Relaxed surfaces of BaLa3Se4 (P63/mmc)

Miller indices refer to the conventional cell with roughly a = 4.4 Å, c = 29.1 Å. A slab's termination, or an adsorbate's site, needn't be the most stable one. Unless it was free, the lattice is the bulk crystal's, which may come from another functional.

A (0001) slab (4 Ba, 12 La and 16 Se atoms), relaxed in r2SCAN+rVV10:
32
Lattice="4.3448 0 0 0 7.5255 0 0 0 44.8676" pbc="T T F"
Ba 2.172 1.338 8.099
Se 0 0.007 9.935
Se 2.172 3.745 9.997
La 0 2.529 11.717
La 2.172 6.249 11.661
Se 2.172 1.232 13.413
Se 0 5.028 13.42
La 2.172 3.751 15.159
La 0 7.523 15.172
Se 0 2.504 16.9
Se 2.172 6.264 16.9
La 2.172 1.251 18.606
La 0 5.008 18.606
Se 2.172 3.755 20.366
Se 0 7.519 20.363
Ba 0 2.502 22.433
Ba 2.172 6.264 22.434
Se 2.172 3.756 24.505
Se 0 7.518 24.501
La 2.172 1.245 26.262
La 0 5.014 26.261
Se 0 2.501 27.967
Se 2.172 6.267 27.968
La 2.172 3.761 29.696
La 0 7.513 29.709
Se 2.172 1.265 31.447
Se 0 4.995 31.455
La 0 2.486 33.207
La 2.172 6.292 33.15
Se 2.172 3.77 34.932
Se 0 7.508 34.87
Ba 0 5.1 36.769

A (0001) slab (2 Ba, 6 La and 8 Se atoms), relaxed in r2SCAN+rVV10 with the first 10 atoms held:
16
Lattice="4.3448 0 0 -2.1724 3.7627 0 0 0 42.7989" pbc="T T F"
Se 2.172 1.254 13.432
La 0 0 15.167
Se 0 2.508 16.902
La 2.172 1.254 18.605
Se 0 0 20.365
Ba 0 2.508 22.434
Se 0 0 24.502
La 2.172 1.254 26.262
Se 0 2.508 27.966
La 0 0 29.701
Ba 2.172 1.254 7.947
Se 0 0 9.967
La 0 2.508 11.704
Se 2.172 1.254 31.509
La 0 2.508 33.461
Se 0 0 34.854

A (10-13) slab (6 Ba, 18 La and 24 Se atoms), relaxed in r2SCAN+rVV10 with the first 25 atoms held:
48
Lattice="4.3448 0 0 2.1724 31.1825 0 0 0 30.0862" pbc="T T F"
La 4.345 6.71 12.629
Ba 2.172 18.052 12.997
Se 2.172 4.616 13.161
La 4.345 22.075 13.214
La 2.172 25.734 13.289
Se 4.345 15.669 13.417
La 4.345 29.393 13.365
Ba 4.345 2.234 13.582
La 2.172 13.575 13.949
Se 4.345 11.533 14.502
Se 4.345 19.526 14.915
La 2.172 9.462 15.043
Se 2.172 23.209 15
Se 4.345 26.897 15.087
Se 2.172 30.58 15.171
Se 4.345 7.39 15.584
La 2.172 5.348 16.137
Ba 4.345 16.69 16.505
Se 4.345 3.254 16.669
La 2.172 20.712 16.721
La 4.345 24.372 16.797
Se 2.172 14.307 16.925
La 2.172 28.031 16.872
Ba 2.172 0.871 17.089
La 4.345 12.213 17.457
Se 4.345 22.192 8.03
Ba 4.345 19.398 9.418
La 2.172 23.295 9.58
Se 2.172 16.944 9.847
La 4.345 26.984 10.052
La 4.345 14.937 10.611
Se 2.172 12.842 10.851
Se 2.172 20.856 11.381
Se 4.345 24.496 11.493
Se 2.172 28.394 11.526
La 4.345 10.876 11.695
Se 2.172 8.71 11.896
Se 2.172 10.213 18.187
Se 4.345 21.8 18.291
La 4.345 8.048 18.391
Se 2.172 25.523 18.654
Se 4.345 29.263 18.716
Se 2.172 6.082 19.234
La 4.345 3.987 19.476
Se 2.172 1.982 20.248
La 4.345 26.833 20.389
Ba 2.172 30.725 20.684
Se 2.172 27.88 21.993

A (10-16) slab (8 Ba, 24 La and 32 Se atoms), relaxed in r2SCAN+rVV10:
64
Lattice="4.3448 0 0 0 36.8052 0 0 0 26.9524" pbc="T T F"
La 2.172 19.369 8.139
Se 0 25.597 8.12
Ba 2.172 32.662 8.536
Se 0 35.016 8.634
Se 0 2.467 8.795
Se 2.172 16.504 8.801
Se 0 6.706 9.03
La 2.172 0.341 9.054
La 0 22.862 9.055
Se 2.172 29.523 9.17
La 2.172 4.569 9.279
Se 0 10.919 9.259
La 2.172 8.776 9.45
Ba 2.172 13.381 9.509
La 2.172 26.639 9.784
Se 0 19.98 10.003
La 0 17.12 10.822
Se 2.172 23.599 11.039
Ba 0 30.276 11.352
Se 2.172 32.707 11.692
Se 0 14.176 11.779
La 0 34.843 11.763
La 0 2.258 11.94
La 2.172 20.617 11.948
Se 2.172 0.127 11.974
Se 0 27.047 12.031
Se 2.172 4.374 12.2
La 0 6.482 12.163
Se 2.172 8.66 12.364
Ba 0 11.053 12.598
Se 2.172 17.692 12.92
La 0 24.18 13.092
La 2.172 14.809 13.86
Se 0 21.298 14.033
Ba 2.172 27.936 14.354
Se 0 30.329 14.588
La 2.172 32.507 14.789
Se 0 34.615 14.752
Se 2.172 11.942 14.921
Se 0 2.057 14.978
La 0 18.372 15.004
La 2.172 36.731 15.013
La 2.172 4.146 15.189
Se 2.172 24.813 15.174
Se 0 6.282 15.26
Ba 2.172 8.713 15.6
Se 0 15.39 15.914
La 2.172 21.869 16.131
Se 2.172 19.01 16.949
La 0 12.35 17.168
Ba 0 25.608 17.443
La 0 30.213 17.502
Se 2.172 28.07 17.693
La 0 34.42 17.673
Se 0 9.466 17.782
La 0 1.843 17.898
La 2.172 16.127 17.897
Se 2.172 32.283 17.922
Se 0 22.485 18.152
Se 2.172 36.522 18.158
Se 2.172 3.974 18.318
Ba 0 6.327 18.416
Se 2.172 13.392 18.833
La 0 19.62 18.813

A (1 1 -2 16) slab (16 Ba, 48 La and 64 Se atoms), relaxed in r2SCAN+rVV10:
128
Lattice="7.5255 0 0 0 45.3111 0 0 0 25.942" pbc="T T F"
Se 0.271 3.316 7.812
Se 7.254 25.972 7.812
Se 4.912 20.467 7.985
Se 2.613 43.123 7.985
Ba 6.539 6.517 8.072
Se 2.417 14.944 8.12
Ba 0.987 29.173 8.072
Se 5.109 37.599 8.12
La 1.444 0.605 8.172
Se 0.04 9.487 8.177
La 6.082 23.261 8.172
Se 7.486 32.143 8.177
La 3.61 17.717 8.439
La 3.916 40.372 8.439
La 1.118 12.269 8.534
La 6.407 34.924 8.534
Se 3.863 1.599 9.271
Se 3.663 24.255 9.271
Se 1.128 18.786 9.403
Se 6.397 41.442 9.403
Ba 2.632 4.674 9.493
Se 3.9 7.645 9.486
Se 6.151 13.286 9.508
Ba 4.894 27.33 9.493
Se 3.625 30.3 9.486
Se 1.375 35.942 9.508
La 2.55 21.416 9.576
La 4.975 44.071 9.576
La 0.047 15.988 9.738
La 7.478 38.644 9.738
La 5.149 10.422 9.779
La 2.376 33.078 9.779
Se 0.077 -0.002 10.655
Ba 6.369 3.021 10.747
Se 7.448 22.654 10.655
Ba 1.157 25.676 10.747
La 6.197 19.839 10.75
La 1.328 42.495 10.75
La 1.375 8.812 10.892
Se 2.557 11.571 10.941
La 3.684 14.37 10.896
Se 4.985 17.088 10.921
La 6.15 31.468 10.892
Se 4.969 34.227 10.941
La 3.841 37.026 10.896
Se 2.541 39.744 10.921
Se 0.11 6.013 10.956
Se 7.415 28.669 10.956
La 2.456 18.213 12.18
Se 3.735 20.984 12.214
La 5.07 40.869 12.18
Se 3.79 43.64 12.214
Ba 2.6 1.335 12.305
La 5.103 7.085 12.339
Se 6.348 9.855 12.346
La 7.518 12.671 12.295
Ba 4.926 23.99 12.305
La 2.422 29.741 12.339
Se 1.177 32.511 12.346
La 0.008 35.326 12.295
Se 3.847 4.304 12.411
Se 1.201 15.462 12.366
Se 3.679 26.96 12.411
Se 6.325 38.117 12.366
Se 7.441 19.342 13.531
Se 0.084 41.998 13.531
Se 2.562 8.185 13.576
La 3.771 10.976 13.647
Se 4.94 13.791 13.596
La 6.185 16.561 13.603
Ba 1.163 22.312 13.637
Se 4.963 30.841 13.576
La 3.755 33.632 13.647
Se 2.585 36.447 13.596
La 1.34 39.217 13.603
Ba 6.363 44.968 13.637
Se 0.028 2.662 13.728
Se 7.498 25.318 13.728
La 1.307 5.434 13.762
La 6.219 28.089 13.762
Se 6.303 6.559 15.021
La 0.078 9.276 15.046
Se 1.206 12.076 15.001
Se 3.653 17.634 14.986
Se 1.222 29.214 15.021
La 7.447 31.932 15.046
Se 6.319 34.731 15.001
Se 3.873 40.289 14.986
La 2.387 14.835 15.05
La 5.138 37.49 15.05
La 5.091 3.808 15.192
Ba 4.919 20.626 15.195
La 2.434 26.463 15.192
Ba 2.606 43.281 15.195
Se 3.84 0.993 15.287
Se 3.685 23.648 15.287
La 3.715 7.658 16.204
La 6.139 13.225 16.163
La 3.81 30.314 16.204
La 1.387 35.88 16.163
La 1.212 2.231 16.366
Se 5.137 10.36 16.434
Ba 1.131 18.972 16.449
La 6.313 24.886 16.366
Se 2.388 33.016 16.434
Ba 6.394 41.628 16.449
Se 2.635 4.86 16.539
Se 7.388 16.002 16.456
Se 4.891 27.516 16.539
Se 0.138 38.658 16.456
Se 7.426 22.047 16.671
Se 0.1 44.703 16.671
La 2.645 11.378 17.408
La 4.881 34.034 17.408
La 0.153 5.93 17.503
La 7.372 28.585 17.503
La 5.207 0.386 17.77
Se 1.346 8.703 17.822
Se 3.723 14.159 17.765
La 2.319 23.042 17.77
Se 6.179 31.358 17.822
Se 3.802 36.815 17.765
Ba 4.75 17.129 17.87
Ba 2.776 39.785 17.87
Se 6.376 3.179 17.957
Se 1.15 25.835 17.957
Se 3.491 20.33 18.13
Se 4.034 42.986 18.13
